Relaxed surfaces of TiSSeO7 (P-3)

Miller indices refer to the conventional cell with roughly a = 4.8 Å, c = 13.6 Å. A slab's termination, or an adsorbate's site, needn't be the most stable one. Unless it was free, the lattice is the bulk crystal's, which may come from another functional.

A (0001) slab (14 O, 2 S, 2 Se and 2 Ti atoms), relaxed in r2SCAN+rVV10:
20
Lattice="4.9634 0 0 -2.4817 4.2984 0 0 0 26.7018" pbc="T T F"
O 2.482 1.433 7.348
S 2.482 1.433 8.758
O 1.572 0.381 9.337
O 3.847 1.171 9.337
O 2.026 2.746 9.337
Ti 0 0 10.423
O 0.594 1.455 11.567
O -1.518 3.057 11.567
O 0.925 4.085 11.567
Se 0 2.866 12.292
Se 2.482 1.433 14.41
O 1.557 0.213 15.135
O 4 1.242 15.135
O 1.888 2.843 15.135
Ti 0 0 16.278
O 0.456 1.552 17.364
O -1.366 3.127 17.364
O 0.91 3.917 17.364
S 0 2.866 17.944
O 0 2.866 19.354

A (0001) slab (14 O, 2 S, 2 Se and 2 Ti atoms), relaxed in r2SCAN+rVV10:
20
Lattice="4.9634 0 0 -2.4817 4.2984 0 0 0 24.7791" pbc="T T F"
Se 2.482 1.433 7.348
O 1.557 0.217 8.069
O 3.997 1.239 8.069
O 1.892 2.842 8.069
Ti 0 0 9.213
O 0.431 1.547 10.307
O -1.358 3.152 10.307
O 0.927 3.898 10.307
S 0 2.866 10.881
O 0 2.866 12.294
O 2.482 1.433 12.485
S 2.482 1.433 13.898
O 1.555 0.4 14.472
O 3.839 1.146 14.472
O 2.051 2.752 14.472
Ti 0 0 15.566
O 0.59 1.457 16.711
O -1.515 3.059 16.711
O 0.925 4.081 16.711
Se 0 2.866 17.431

A (0001) slab (28 O, 4 S, 4 Se and 4 Ti atoms), relaxed in r2SCAN+rVV10 with the first 22 atoms held:
40
Lattice="4.9634 0 0 -2.4817 4.2984 0 0 0 36.963" pbc="T T F"
O 0 2.866 12.299
O 2.482 1.433 12.481
S 2.482 1.433 13.894
O 1.557 0.398 14.467
O 3.84 1.149 14.467
O 2.048 2.751 14.467
Ti 0 0 15.56
O 0.593 1.456 16.703
O -1.517 3.057 16.703
O 0.924 4.084 16.703
Se 0 2.866 17.429
Se 2.482 1.433 19.534
O 1.558 0.215 20.26
O 3.999 1.242 20.26
O 1.889 2.842 20.26
Ti 0 0 21.403
O 0.434 1.547 22.496
O -1.359 3.149 22.496
O 0.925 3.9 22.496
S 0 2.866 23.069
O 0 2.866 24.482
O 2.482 1.433 24.664
Se 2.482 1.433 7.352
O 1.557 0.217 8.074
O 3.997 1.24 8.074
O 1.891 2.842 8.074
Ti 0 0 9.217
O 0.431 1.547 10.311
O -1.358 3.152 10.311
O 0.926 3.898 10.311
S 0 2.866 10.885
S 2.482 1.433 26.078
O 1.555 0.4 26.652
O 3.839 1.147 26.652
O 2.05 2.752 26.652
Ti 0 0 27.746
O 0.591 1.457 28.889
O -1.516 3.058 28.889
O 0.925 4.082 28.889
Se 0 2.866 29.611
